Relaxed point defects in CaCu5V2O12 (Pn-3)

Each is one defect in a periodic cell, named by the atoms that it adds and removes. Nearby atoms may have rearranged, and its site needn't be the most stable one. Unless it was free, the lattice is the bulk crystal's, which may come from another functional.

One O vacancy (Ca4Cu20O47V8, net moment 2 μB), relaxed in r2SCAN:
79
Lattice="-7.269 -7.269 0 0 7.269 7.269 -7.269 0 -7.269" pbc="T T T"
Ca -12.78 -5.44 -5.495
Cu -9.117 -1.744 -5.468
O -6.734 -0.39 -5.348
O -11.559 -3.321 -5.225
O -7.797 1.827 -4.232
O -10.539 -5.395 -4.138
O -9.064 -3.057 -4.014
O -9.053 -0.486 -3.993
V -7.262 -0.018 -3.687
V -10.642 -3.626 -3.642
Cu -10.9 -0.022 -3.622
Cu -3.677 0.01 -3.616
Cu -7.202 -3.643 -3.54
O -5.735 0.895 -3.244
O -11.38 -2.087 -3.027
O -6.837 -1.604 -3.031
O -10.522 -4.161 -1.892
Cu -9.135 -5.487 -1.786
Cu -12.758 -1.895 -1.801
Cu -5.424 -1.804 -1.791
O -3.081 0.304 -1.785
O -7.873 0.385 -1.765
Cu -9.032 1.784 -1.836
O -7.602 3.007 -1.844
O -7.89 -4.027 -1.748
Ca -9.097 -1.713 -1.727
O -10.371 0.486 -1.748
Cu -5.836 1.933 -1.689
O -11.365 -1.692 -0.581
O -6.857 5.366 -0.565
O -6.874 -1.916 -0.523
O -4.025 -1.839 -0.51
O -5.571 -4.207 -0.413
O -12.713 0.53 -0.377
O -5.307 0.512 -0.389
O -5.534 3.119 -0.3
V -7.223 -3.613 -0.064
V -3.66 -0.038 -0.101
V -10.982 0.031 0.05
Cu -0.029 -0.002 -0.01
Cu -10.9 3.609 -0.016
Cu -3.667 3.638 0.018
Cu -7.271 -0.022 0.051
V -7.283 3.644 0.237
O -9.097 -3.069 0.401
O -9.224 -0.557 0.446
O -1.841 -0.532 0.373
O -8.986 4.189 0.383
O -7.747 -5.377 0.549
O -3.218 1.679 0.55
O -10.535 1.793 0.521
O -7.678 1.913 0.562
O -6.75 -3.213 1.776
Cu -9.11 -1.825 1.774
O -4.121 -0.569 1.799
O -6.639 -0.459 1.829
O -11.467 -0.342 1.782
Ca -5.371 1.73 1.832
Cu -9.127 1.757 1.809
Cu -1.854 1.829 1.78
Cu -5.446 -1.864 1.877
O -6.74 4.063 1.854
O -4.205 4.06 1.853
Cu -5.438 5.478 1.855
O -7.648 1.657 3.045
O -3.236 1.939 3.008
O -1.964 4.244 3.144
O -8.917 -0.619 3.158
Cu -0.057 3.609 3.588
V -3.628 3.651 3.61
V -7.276 0.053 3.651
O -5.477 0.453 4.035
O -5.374 3.078 4.074
O -6.805 -1.906 4.188
O -4.078 5.426 4.154
O -7.812 0.377 5.327
O -2.935 3.225 5.292
Cu -5.425 1.766 5.438
Ca -1.76 5.42 5.435
